Relaxed structures from a DFT study of N on O's site next to interstitial H in In2O3 (Ia-3)

They can include metastable forms and reference structures, such as a clean host or a free molecule. Learned potentials proposed many of the starting structures, and made any amorphous part.

A periodic cell (HIn64NO95, charge +3, net moment 1 μB), relaxed in HSE06:
161
Lattice="-10.1395 0 10.1395 -10.1395 0 -10.1395 0 -10.1395 -10.1395" pbc="T T T"
O -8.943 -9.02 -16.767
O -11.707 -8.934 -16.336
In -10.129 -7.601 -15.546
In -7.596 -9.802 -15.233
O -13.65 -8.927 -14.08
O -8.96 -8.572 -14.013
O -11.241 -6.654 -13.996
O -6.078 -9.001 -13.729
In -14.877 -10.136 -12.671
In -9.792 -10.134 -12.666
In -12.677 -7.607 -12.655
In -7.6 -7.604 -12.677
In -10.469 -5.093 -12.67
H -4.794 -7.826 -11.982
O -4.089 -8.471 -11.747
O -8.903 -6.194 -11.691
O -11.317 -9.022 -11.632
O -6.059 -6.74 -11.377
O -8.546 -8.945 -11.258
O -14.09 -8.583 -11.314
O -11.239 -3.524 -11.323
O -11.682 -6.274 -11.234
In -10.135 -7.613 -10.46
In -2.457 -9.861 -10.111
In -12.695 -9.808 -10.121
In -7.612 -5.407 -10.14
In -12.659 -4.72 -10.135
In -15.231 -7.605 -9.808
In -10.121 -2.547 -9.789
In -5.118 -7.575 -9.673
O -13.678 -6.235 -9.071
O -16.772 -8.949 -9.038
O -6.666 -8.946 -8.999
O -3.51 -6.288 -9.031
O -8.57 -3.877 -9.029
O -11.68 -1.228 -9.016
O -1.111 -8.592 -8.948
O -9.036 -6.645 -8.943
O -14.084 -3.486 -8.94
O -11.263 -8.588 -8.81
O -3.888 -9.042 -8.727
O -16.415 -6.181 -8.578
O -6.298 -6.165 -8.574
O -11.339 -3.957 -8.563
O -8.937 -1.112 -8.574
O -13.996 -9.004 -8.531
In -12.706 -7.492 -7.675
In -17.764 -7.604 -7.627
In -7.646 -7.611 -7.597
In -2.516 -7.606 -7.612
In -4.724 -5.074 -7.597
In -14.898 -5.022 -7.636
In -9.792 -5.045 -7.613
In -12.671 -2.526 -7.587
In -7.606 -2.529 -7.616
In -10.463 -0.009 -7.585
O -11.325 -6.199 -6.656
O -6.273 -3.968 -6.653
O -9.095 -8.996 -6.589
O -1.198 -6.186 -6.627
O -16.416 -3.944 -6.626
O -14.02 -1.075 -6.649
O -16.334 -8.562 -6.296
O -6.236 -8.574 -6.272
O -3.968 -6.659 -6.285
O -14.096 -6.574 -6.311
O -9.021 -3.49 -6.265
O -11.262 -1.548 -6.261
O -18.707 -6.26 -6.18
O -8.542 -6.23 -6.209
O -3.491 -3.872 -6.184
O -13.662 -3.846 -6.19
O -6.62 -1.188 -6.197
O -11.989 -8.601 -5.607
In -5.12 -2.584 -5.448
In -15.219 -2.506 -5.408
In -10.041 -7.467 -5.349
In -7.624 -9.801 -5.051
In -2.535 -5.43 -5.064
In -12.652 -5.345 -5.097
In -17.763 -4.708 -5.074
In -7.6 -4.708 -5.065
In -12.681 -0.317 -5.065
In -15.296 -7.469 -4.844
In -5.085 -7.605 -4.725
In -10.138 -2.501 -4.734
N -12.846 -8.773 -4.562
O -6.648 -6.263 -3.958
O -1.573 -3.876 -3.959
O -11.715 -3.812 -3.964
O -11.147 -6.456 -3.892
O -16.794 -6.244 -3.939
O -16.328 -3.501 -3.881
O -6.186 -3.501 -3.87
O -14.101 -1.542 -3.88
O -8.551 -1.177 -3.947
O -9.04 -8.568 -3.849
O -4.025 -1.594 -3.839
O -14.01 -6.256 -3.564
O -6.278 -9.025 -3.504
O -3.872 -6.179 -3.502
O -19.082 -3.966 -3.493
O -8.944 -3.932 -3.518
O -11.33 -1.071 -3.502
In -12.492 -7.553 -2.664
In -15.528 -5.052 -2.562
In -7.607 -7.604 -2.52
In -5.416 -5.077 -2.537
In -10.449 -4.993 -2.502
In -7.637 -2.561 -2.528
In -2.519 -2.58 -2.479
In -17.744 -2.543 -2.528
In -12.677 -2.503 -2.545
In -4.849 -0.165 -2.527
O -11.401 -9.048 -1.568
O -8.947 -6.175 -1.554
O -14.005 -3.965 -1.597
O -16.413 -1.131 -1.569
O -3.882 -3.934 -1.549
O -6.325 -1.157 -1.534
O -6.188 -6.639 -1.202
O -11.274 -3.499 -1.194
O -19.17 -1.575 -1.196
O -9.043 -1.569 -1.194
O -8.613 -8.95 -1.111
O -11.703 -6.28 -1.132
O -16.761 -3.924 -1.128
O -6.639 -3.886 -1.115
O -13.654 -1.2 -1.105
O -3.538 -1.131 -1.116
In -15.215 -2.545 -0.355
In -10.137 -7.596 -0.334
In -5.097 -2.57 -0.309
In -7.61 -5.418 0.002
In -12.689 -4.747 -0.028
In -7.622 -0.354 0.009
In -17.748 -0.346 -0.007
In -10.131 -2.571 0.325
O -8.577 -3.882 1.121
O -11.692 -1.211 1.101
O -9.041 -6.636 1.202
O -14.106 -3.541 1.171
O -16.317 -1.572 1.188
O -6.19 -1.564 1.198
O -11.342 -3.975 1.548
O -8.916 -1.139 1.551
In -9.803 -5.076 2.539
In -12.682 -2.576 2.472
In -7.6 -2.552 2.538
In -10.42 -0.059 2.456
In -15.555 -0.003 2.513
In -5.428 -0.009 2.533
O -14.023 -1.184 3.468
O -11.226 -1.486 3.849
O -9.052 -3.492 3.872
O -6.661 -1.186 3.955
In -12.723 -0.69 5.07
In -10.118 -2.558 5.432
O -8.597 -1.194 6.194
O -11.353 -1.182 6.665
In -9.807 -0.017 7.616

A periodic cell (HIn64NO95), relaxed in HSE06:
161
Lattice="-10.1395 0 10.1395 -10.1395 0 -10.1395 0 -10.1395 -10.1395" pbc="T T T"
In -10.471 -10.124 -17.735
O -8.939 -9.013 -16.766
O -11.704 -8.941 -16.322
In -10.136 -7.597 -15.548
In -7.603 -9.792 -15.206
O -13.645 -8.945 -14.095
O -9.025 -8.57 -14.011
O -11.258 -6.637 -14.015
O -6.265 -9.021 -13.642
In -12.676 -7.61 -12.675
In -7.606 -7.603 -12.672
In -10.484 -5.075 -12.679
O -11.335 -9.033 -11.706
O -8.946 -6.185 -11.704
O -8.574 -8.945 -11.255
O -14.096 -8.578 -11.334
O -3.958 -8.561 -11.335
O -6.185 -6.635 -11.333
O -11.706 -6.282 -11.258
O -11.259 -3.528 -11.349
In -10.14 -7.609 -10.483
In -2.541 -9.727 -10.151
In -12.674 -9.798 -10.138
In -7.605 -5.414 -10.14
In -12.675 -4.753 -10.138
In -15.212 -7.611 -9.797
In -5.076 -7.595 -9.789
In -10.116 -2.56 -9.804
N -11.825 -1.324 -9.193
O -16.779 -8.946 -9.022
O -6.636 -8.947 -9.023
O -13.65 -6.283 -9.024
O -3.499 -6.258 -9.022
O -8.567 -3.873 -9.021
O -14.107 -3.526 -8.954
O -11.254 -8.576 -8.944
O -1.092 -8.582 -8.923
O -9.017 -6.642 -8.947
O -14.017 -9.032 -8.573
O -3.884 -8.993 -8.563
O -16.408 -6.187 -8.574
O -6.266 -6.181 -8.571
O -11.339 -4.027 -8.569
O -8.96 -1.098 -8.56
In -17.741 -7.601 -7.602
In -12.677 -7.611 -7.602
In -7.604 -7.61 -7.603
In -2.535 -7.595 -7.595
In -14.868 -5.073 -7.609
In -9.796 -5.088 -7.602
In -4.727 -5.065 -7.605
In -12.664 -2.558 -7.579
In -7.613 -2.53 -7.598
O -8.947 -9.027 -6.634
O -11.334 -6.205 -6.623
O -1.193 -6.181 -6.634
O -16.401 -3.954 -6.635
O -6.269 -3.953 -6.637
O -14.019 -1.113 -6.617
O -16.322 -8.573 -6.264
O -6.186 -8.575 -6.263
O -14.096 -6.633 -6.264
O -3.958 -6.632 -6.261
O -9.03 -3.508 -6.265
O -11.233 -1.542 -6.284
O -11.708 -8.952 -6.183
O -18.712 -6.259 -6.185
O -8.572 -6.269 -6.184
O -13.641 -3.876 -6.181
O -3.506 -3.876 -6.188
O -6.64 -1.192 -6.184
In -10.141 -7.612 -5.408
In -15.212 -2.53 -5.411
In -5.074 -2.537 -5.419
In -7.606 -9.798 -5.069
In -12.67 -5.416 -5.071
In -2.539 -5.414 -5.07
In -17.743 -4.723 -5.07
In -7.606 -4.727 -5.07
In -12.676 -0.339 -5.07
In -15.209 -7.603 -4.726
In -5.073 -7.606 -4.725
In -10.137 -2.53 -4.73
O -13.645 -8.945 -3.953
O -16.775 -6.263 -3.953
O -6.639 -6.266 -3.955
O -11.704 -3.87 -3.962
O -1.567 -3.877 -3.967
O -8.574 -1.192 -3.957
O -9.026 -8.578 -3.872
O -11.251 -6.63 -3.872
O -16.323 -3.503 -3.876
O -6.187 -3.505 -3.877
O -14.094 -1.568 -3.87
O -3.958 -1.569 -3.889
O -6.265 -9.026 -3.503
O -14.014 -6.181 -3.506
O -3.877 -6.188 -3.504
O -19.084 -3.957 -3.506
O -8.946 -3.953 -3.505
O -11.334 -1.115 -3.514
In -2.544 -2.549 -2.551
In -12.674 -7.594 -2.542
In -7.606 -7.608 -2.535
In -15.553 -5.069 -2.534
In -10.482 -5.066 -2.534
In -5.417 -5.074 -2.537
In -17.74 -2.535 -2.538
In -12.674 -2.535 -2.537
In -7.609 -2.535 -2.538
In -14.865 -0.002 -2.534
In -9.797 -0.001 -2.536
In -4.733 -0.004 -2.542
O -11.328 -8.996 -1.576
O -8.943 -6.184 -1.567
O -14.014 -3.955 -1.567
O -3.877 -3.965 -1.569
O -16.398 -1.115 -1.565
O -6.277 -1.115 -1.571
O -6.187 -6.64 -1.194
O -11.254 -3.501 -1.197
O -19.144 -1.574 -1.197
O -9.029 -1.566 -1.196
O -8.574 -8.948 -1.114
O -11.704 -6.261 -1.109
O -16.774 -3.877 -1.116
O -6.642 -3.879 -1.121
O -13.64 -1.197 -1.113
O -3.532 -1.198 -1.145
In -10.132 -7.599 -0.344
In -15.211 -2.534 -0.344
In -5.083 -2.545 -0.35
In -7.604 -5.414 0
In -12.674 -4.721 0
In -17.745 -0.344 0.001
In -7.606 -0.344 0
In -10.139 -2.534 0.343
H -2.292 -1.827 0.295
O -8.572 -3.874 1.114
O -11.704 -1.196 1.117
O -9.025 -6.634 1.196
O -14.096 -3.499 1.194
O -16.336 -1.568 1.195
O -6.182 -1.565 1.193
O -11.333 -3.953 1.565
O -8.944 -1.115 1.565
In -9.795 -5.065 2.535
In -12.675 -2.534 2.535
In -7.602 -2.534 2.533
In -15.556 -0.002 2.534
In -10.484 -0.003 2.536
In -5.407 0 2.536
O -14.018 -1.117 3.499
O -9.022 -3.501 3.874
O -11.256 -1.569 3.877
O -6.639 -1.194 3.953
In -12.677 -0.347 5.07
In -10.138 -2.535 5.413
O -8.576 -1.195 6.185
O -11.337 -1.118 6.642
In -9.799 -0.006 7.612

A periodic cell (HIn64NO95, charge +3, net moment 1 μB), relaxed in DD-r2SCAN (23.2% exact exchange):
161
Lattice="-10.079 0 10.079 -10.079 0 -10.079 0 -10.079 -10.079" pbc="T T T"
O -8.885 -8.971 -16.67
O -11.635 -8.881 -16.238
In -10.066 -7.558 -15.456
In -7.548 -9.744 -15.144
O -13.566 -8.873 -14.001
O -8.908 -8.522 -13.931
O -11.169 -6.613 -13.914
O -6.044 -8.943 -13.641
In -14.787 -10.075 -12.597
In -9.732 -10.072 -12.593
In -12.599 -7.562 -12.583
In -7.555 -7.557 -12.604
In -10.405 -5.061 -12.596
H -4.764 -7.779 -11.913
O -4.067 -8.417 -11.659
O -11.25 -8.971 -11.566
O -8.851 -6.154 -11.623
O -14.006 -8.532 -11.25
O -6.03 -6.69 -11.307
O -11.169 -3.5 -11.261
O -8.494 -8.888 -11.19
O -11.613 -6.239 -11.166
In -10.075 -7.569 -10.398
In -12.617 -9.75 -10.063
In -2.442 -9.801 -10.054
In -7.563 -5.377 -10.081
In -12.582 -4.693 -10.078
In -15.136 -7.56 -9.75
In -10.058 -2.535 -9.732
In -5.083 -7.533 -9.621
O -16.67 -8.894 -8.989
O -6.624 -8.891 -8.952
O -3.486 -6.254 -8.984
O -13.592 -6.202 -9.017
O -8.515 -3.856 -8.979
O -11.61 -1.225 -8.969
O -1.099 -8.542 -8.896
O -8.982 -6.607 -8.888
O -13.998 -3.464 -8.889
O -11.19 -8.538 -8.758
O -3.86 -8.992 -8.672
O -13.908 -8.955 -8.482
O -16.315 -6.144 -8.526
O -6.259 -6.129 -8.522
O -11.27 -3.942 -8.512
O -8.879 -1.105 -8.525
In -17.655 -7.56 -7.583
In -7.598 -7.566 -7.553
In -2.499 -7.562 -7.569
In -12.629 -7.458 -7.623
In -14.804 -4.994 -7.592
In -9.732 -5.021 -7.567
In -4.695 -5.045 -7.555
In -7.558 -2.517 -7.572
In -12.592 -2.513 -7.544
In -10.398 -0.01 -7.543
O -9.037 -8.948 -6.55
O -11.258 -6.173 -6.612
O -1.19 -6.147 -6.591
O -16.315 -3.925 -6.589
O -6.234 -3.948 -6.614
O -13.93 -1.069 -6.611
O -16.23 -8.513 -6.261
O -3.943 -6.62 -6.252
O -14.01 -6.537 -6.271
O -6.194 -8.524 -6.239
O -8.492 -6.199 -6.168
O -13.576 -3.824 -6.151
O -8.968 -3.471 -6.232
O -11.189 -1.541 -6.228
O -6.577 -1.185 -6.158
O -18.592 -6.227 -6.143
O -3.465 -3.847 -6.147
O -11.934 -8.586 -5.564
In -5.083 -2.568 -5.417
In -15.125 -2.492 -5.377
In -9.988 -7.435 -5.319
In -12.575 -5.316 -5.064
In -7.577 -9.744 -5.024
In -2.516 -5.397 -5.037
In -17.654 -4.681 -5.046
In -7.552 -4.683 -5.037
In -12.602 -0.317 -5.037
In -15.201 -7.429 -4.815
In -5.051 -7.56 -4.7
In -10.073 -2.487 -4.708
N -12.822 -8.697 -4.521
O -11.08 -6.424 -3.867
O -16.693 -6.208 -3.92
O -6.605 -6.229 -3.939
O -11.642 -3.791 -3.944
O -1.561 -3.846 -3.942
O -16.227 -3.478 -3.859
O -14.017 -1.535 -3.856
O -8.496 -1.173 -3.929
O -8.989 -8.519 -3.825
O -6.14 -3.479 -3.847
O -3.991 -1.577 -3.827
O -6.241 -8.975 -3.485
O -13.927 -6.215 -3.534
O -3.844 -6.139 -3.484
O -18.965 -3.944 -3.475
O -8.884 -3.912 -3.5
O -11.261 -1.064 -3.483
In -12.42 -7.498 -2.635
In -7.558 -7.559 -2.508
In -15.437 -5.019 -2.547
In -10.382 -4.963 -2.489
In -5.379 -5.046 -2.523
In -2.501 -2.559 -2.472
In -17.637 -2.527 -2.516
In -12.599 -2.488 -2.53
In -7.586 -2.546 -2.515
In -4.811 -0.161 -2.521
O -11.334 -8.993 -1.563
O -13.917 -3.943 -1.589
O -16.316 -1.12 -1.562
O -8.888 -6.136 -1.548
O -3.854 -3.911 -1.545
O -6.282 -1.145 -1.532
O -6.145 -6.6 -1.198
O -11.202 -3.476 -1.191
O -19.059 -1.566 -1.194
O -8.987 -1.56 -1.192
O -8.559 -8.895 -1.104
O -11.627 -6.24 -1.119
O -16.661 -3.895 -1.12
O -6.596 -3.86 -1.108
O -13.571 -1.195 -1.097
O -3.513 -1.125 -1.115
In -15.123 -2.53 -0.355
In -10.072 -7.552 -0.332
In -5.061 -2.552 -0.312
In -7.559 -5.386 0
In -12.611 -4.716 -0.028
In -7.571 -0.35 0.004
In -17.64 -0.344 -0.009
In -10.065 -2.557 0.319
O -8.52 -3.858 1.108
O -11.618 -1.206 1.087
O -8.985 -6.598 1.194
O -14.023 -3.519 1.165
O -16.215 -1.565 1.181
O -6.144 -1.554 1.189
O -11.271 -3.955 1.536
O -8.854 -1.132 1.537
In -10.352 -0.062 2.435
In -9.741 -5.047 2.522
In -12.601 -2.562 2.453
In -7.549 -2.538 2.519
In -15.461 -0.005 2.496
In -5.391 -0.008 2.516
O -13.931 -1.171 3.44
O -8.994 -3.473 3.842
O -11.148 -1.486 3.814
O -6.619 -1.181 3.93
In -12.635 -0.675 5.022
In -10.054 -2.543 5.393
O -8.544 -1.19 6.151
O -11.288 -1.158 6.613
In -9.747 -0.015 7.567

A periodic cell (HIn64NO95), relaxed in DD-r2SCAN (23.2% exact exchange):
161
Lattice="-10.079 0 10.079 -10.079 0 -10.079 0 -10.079 -10.079" pbc="T T T"
In -10.415 -10.069 -17.638
O -8.889 -8.966 -16.67
O -11.637 -8.887 -16.226
In -10.078 -7.555 -15.458
In -7.56 -9.734 -15.117
O -13.563 -8.889 -14.013
O -8.975 -8.519 -13.927
O -11.188 -6.598 -13.931
O -6.231 -8.97 -13.562
In -12.6 -7.564 -12.599
In -7.561 -7.557 -12.598
In -10.422 -5.044 -12.603
O -11.269 -8.98 -11.636
O -8.891 -6.145 -11.635
O -14.014 -8.526 -11.268
O -3.939 -8.506 -11.272
O -6.147 -6.595 -11.269
O -11.189 -3.504 -11.281
O -8.522 -8.889 -11.185
O -11.637 -6.245 -11.188
In -10.079 -7.563 -10.419
In -12.599 -9.74 -10.077
In -2.528 -9.665 -10.093
In -7.559 -5.382 -10.08
In -12.599 -4.723 -10.078
In -15.121 -7.565 -9.738
In -5.047 -7.548 -9.732
In -10.05 -2.548 -9.745
N -11.742 -1.305 -9.128
O -16.678 -8.89 -8.972
O -6.598 -8.891 -8.972
O -13.568 -6.245 -8.972
O -3.48 -6.222 -8.971
O -8.513 -3.851 -8.967
O -11.185 -8.524 -8.888
O -1.086 -8.523 -8.871
O -8.967 -6.603 -8.891
O -14.021 -3.5 -8.896
O -13.931 -8.98 -8.521
O -3.86 -8.942 -8.513
O -16.312 -6.147 -8.522
O -6.231 -6.142 -8.519
O -11.272 -4.003 -8.517
O -8.899 -1.091 -8.509
In -17.638 -7.557 -7.558
In -12.601 -7.565 -7.556
In -7.558 -7.564 -7.557
In -2.521 -7.549 -7.551
In -9.736 -5.058 -7.555
In -14.78 -5.043 -7.563
In -4.7 -5.035 -7.559
In -7.566 -2.515 -7.551
In -12.586 -2.546 -7.528
O -8.891 -8.976 -6.594
O -11.267 -6.163 -6.584
O -1.189 -6.141 -6.595
O -16.306 -3.933 -6.596
O -6.233 -3.932 -6.596
O -13.933 -1.105 -6.578
O -16.224 -8.521 -6.229
O -6.145 -8.524 -6.227
O -14.015 -6.595 -6.229
O -3.938 -6.592 -6.225
O -8.978 -3.487 -6.228
O -11.163 -1.535 -6.243
O -11.638 -8.896 -6.143
O -18.601 -6.226 -6.145
O -8.519 -6.234 -6.143
O -13.561 -3.852 -6.139
O -3.485 -3.85 -6.147
O -6.6 -1.187 -6.143
In -10.08 -7.566 -5.375
In -15.122 -2.515 -5.378
In -5.043 -2.521 -5.385
In -7.56 -9.74 -5.038
In -12.595 -5.384 -5.04
In -2.524 -5.38 -5.039
In -17.638 -4.697 -5.04
In -7.56 -4.7 -5.039
In -12.6 -0.337 -5.039
In -15.12 -7.557 -4.7
In -5.042 -7.56 -4.697
In -10.076 -2.516 -4.7
O -13.564 -8.888 -3.933
O -16.676 -6.228 -3.933
O -6.599 -6.23 -3.933
O -1.558 -3.851 -3.944
O -11.635 -3.845 -3.94
O -16.223 -3.482 -3.851
O -6.146 -3.484 -3.851
O -3.937 -1.558 -3.862
O -8.523 -1.187 -3.935
O -8.975 -8.526 -3.846
O -11.181 -6.59 -3.847
O -14.013 -1.558 -3.845
O -6.229 -8.975 -3.481
O -13.93 -6.14 -3.486
O -3.852 -6.148 -3.481
O -18.968 -3.936 -3.485
O -8.89 -3.932 -3.483
O -11.269 -1.105 -3.49
In -7.56 -7.562 -2.519
In -12.599 -7.547 -2.529
In -15.46 -5.038 -2.519
In -10.419 -5.035 -2.519
In -5.383 -5.043 -2.521
In -17.633 -2.52 -2.523
In -12.599 -2.519 -2.521
In -7.562 -2.519 -2.522
In -2.528 -2.53 -2.534
In -14.776 -0.001 -2.518
In -9.739 0 -2.52
In -4.706 -0.002 -2.527
O -11.263 -8.944 -1.569
O -8.888 -6.143 -1.558
O -13.929 -3.934 -1.558
O -3.851 -3.94 -1.558
O -16.303 -1.105 -1.556
O -6.241 -1.104 -1.561
O -6.147 -6.6 -1.189
O -11.184 -3.479 -1.192
O -19.032 -1.565 -1.192
O -8.978 -1.557 -1.191
O -8.523 -8.892 -1.103
O -11.636 -6.224 -1.101
O -16.675 -3.851 -1.106
O -6.602 -3.853 -1.11
O -13.558 -1.192 -1.103
O -3.509 -1.187 -1.134
In -10.072 -7.552 -0.342
In -15.12 -2.518 -0.34
In -5.051 -2.527 -0.345
In -7.559 -5.381 0.001
In -12.599 -4.693 0
In -17.639 -0.342 0.001
In -7.561 -0.34 0
In -10.079 -2.518 0.341
H -2.269 -1.809 0.308
O -8.52 -3.848 1.105
O -11.635 -1.19 1.108
O -8.973 -6.593 1.19
O -14.014 -3.478 1.189
O -16.234 -1.559 1.191
O -6.143 -1.556 1.188
O -11.268 -3.932 1.557
O -8.889 -1.105 1.557
In -9.737 -5.035 2.52
In -12.599 -2.519 2.52
In -7.557 -2.518 2.519
In -15.462 -0.002 2.52
In -10.42 -0.002 2.522
In -5.374 -0.001 2.52
O -13.931 -1.107 3.479
O -8.972 -3.48 3.849
O -11.186 -1.559 3.852
O -6.6 -1.189 3.932
In -12.601 -0.343 5.04
In -10.078 -2.52 5.381
O -8.524 -1.19 6.145
O -11.271 -1.108 6.603
In -9.741 -0.005 7.567

A periodic cell (HIn64NO95, charge +3, net moment 1 μB), relaxed in r2SCAN:
161
Lattice="-10.1569 0 10.1569 -10.1569 0 -10.1569 0 -10.1569 -10.1569" pbc="T T T"
O -8.953 -9.039 -16.8
O -11.725 -8.951 -16.363
In -10.144 -7.616 -15.576
In -7.605 -9.819 -15.26
O -13.67 -8.943 -14.108
O -8.978 -8.587 -14.04
O -11.258 -6.663 -14.024
O -6.099 -9.017 -13.742
In -14.901 -10.154 -12.695
In -9.806 -10.151 -12.691
In -12.696 -7.62 -12.681
In -7.61 -7.616 -12.705
In -10.485 -5.099 -12.695
H -4.805 -7.831 -12.002
O -11.335 -9.039 -11.659
O -4.104 -8.476 -11.741
O -8.92 -6.203 -11.718
O -6.079 -6.739 -11.393
O -8.557 -8.959 -11.28
O -14.113 -8.597 -11.338
O -11.703 -6.284 -11.256
O -11.256 -3.523 -11.348
In -10.15 -7.627 -10.483
In -7.619 -5.422 -10.162
In -12.679 -4.728 -10.158
In -2.459 -9.878 -10.127
In -12.715 -9.825 -10.143
In -15.254 -7.619 -9.826
In -10.135 -2.556 -9.806
In -5.121 -7.593 -9.695
O -16.801 -8.964 -9.057
O -3.512 -6.301 -9.051
O -13.697 -6.249 -9.089
O -6.676 -8.962 -9.019
O -1.107 -8.608 -8.963
O -9.049 -6.66 -8.96
O -8.579 -3.889 -9.047
O -14.102 -3.49 -8.96
O -11.698 -1.235 -9.034
O -11.28 -8.602 -8.833
O -3.889 -9.062 -8.733
O -16.439 -6.193 -8.592
O -6.306 -6.179 -8.585
O -11.356 -3.973 -8.576
O -8.948 -1.116 -8.59
O -14.019 -9.024 -8.549
In -12.729 -7.517 -7.685
In -14.918 -5.033 -7.652
In -17.789 -7.618 -7.639
In -7.657 -7.626 -7.612
In -2.519 -7.622 -7.626
In -9.806 -5.063 -7.626
In -4.73 -5.084 -7.613
In -12.688 -2.533 -7.602
In -7.616 -2.539 -7.631
In -10.477 -0.011 -7.599
O -11.343 -6.23 -6.664
O -6.281 -3.978 -6.666
O -14.039 -1.079 -6.662
O -9.114 -9.018 -6.602
O -1.199 -6.196 -6.644
O -16.439 -3.953 -6.642
O -16.355 -8.58 -6.307
O -6.245 -8.589 -6.285
O -3.973 -6.672 -6.297
O -14.115 -6.583 -6.323
O -9.036 -3.5 -6.279
O -11.276 -1.554 -6.273
O -18.736 -6.274 -6.192
O -8.558 -6.248 -6.217
O -13.679 -3.853 -6.201
O -3.491 -3.877 -6.196
O -6.629 -1.194 -6.208
O -12.054 -8.645 -5.592
In -5.121 -2.586 -5.459
In -10.068 -7.495 -5.358
In -15.242 -2.511 -5.42
In -7.636 -9.82 -5.062
In -12.672 -5.357 -5.102
In -2.536 -5.438 -5.076
In -17.787 -4.722 -5.085
In -7.61 -4.72 -5.076
In -12.699 -0.32 -5.075
In -15.294 -7.507 -4.849
In -5.091 -7.618 -4.735
In -10.15 -2.507 -4.743
N -12.972 -8.744 -4.546
O -16.811 -6.263 -3.956
O -6.658 -6.275 -3.968
O -1.573 -3.874 -3.971
O -11.731 -3.822 -3.972
O -8.561 -1.182 -3.958
O -9.056 -8.585 -3.856
O -11.165 -6.475 -3.897
O -16.354 -3.505 -3.891
O -6.188 -3.504 -3.878
O -4.02 -1.586 -3.858
O -14.124 -1.548 -3.887
O -14.029 -6.257 -3.559
O -6.288 -9.043 -3.512
O -3.875 -6.188 -3.51
O -19.112 -3.974 -3.503
O -8.953 -3.942 -3.526
O -11.347 -1.075 -3.509
In -12.514 -7.562 -2.654
In -15.555 -5.06 -2.57
In -12.696 -2.508 -2.55
In -7.617 -7.618 -2.527
In -5.421 -5.084 -2.543
In -10.464 -5.003 -2.507
In -7.644 -2.566 -2.536
In -2.52 -2.574 -2.493
In -17.774 -2.549 -2.536
In -4.847 -0.158 -2.537
O -11.416 -9.064 -1.57
O -8.958 -6.186 -1.561
O -14.026 -3.972 -1.602
O -3.884 -3.938 -1.56
O -16.441 -1.13 -1.576
O -6.328 -1.158 -1.543
O -6.194 -6.652 -1.207
O -11.291 -3.502 -1.199
O -19.204 -1.58 -1.202
O -9.054 -1.574 -1.201
O -8.621 -8.966 -1.113
O -11.718 -6.288 -1.129
O -16.791 -3.926 -1.132
O -6.648 -3.892 -1.118
O -13.675 -1.203 -1.108
O -3.537 -1.13 -1.123
In -15.24 -2.551 -0.359
In -10.149 -7.611 -0.334
In -5.1 -2.572 -0.315
In -7.617 -5.429 0
In -12.709 -4.753 -0.028
In -7.628 -0.354 0.002
In -17.776 -0.348 -0.008
In -10.141 -2.578 0.321
O -8.585 -3.89 1.119
O -11.709 -1.215 1.094
O -9.052 -6.65 1.203
O -14.129 -3.544 1.173
O -16.342 -1.578 1.189
O -6.193 -1.568 1.198
O -11.356 -3.984 1.549
O -8.923 -1.144 1.548
In -10.433 -0.062 2.447
In -9.815 -5.087 2.542
In -12.698 -2.58 2.474
In -7.607 -2.558 2.538
In -15.582 -0.004 2.515
In -5.433 -0.009 2.536
O -14.039 -1.178 3.466
O -11.236 -1.493 3.844
O -9.062 -3.499 3.873
O -6.672 -1.189 3.959
In -12.735 -0.665 5.06
In -10.132 -2.56 5.433
O -8.61 -1.199 6.201
O -11.376 -1.159 6.66
In -9.821 -0.016 7.628
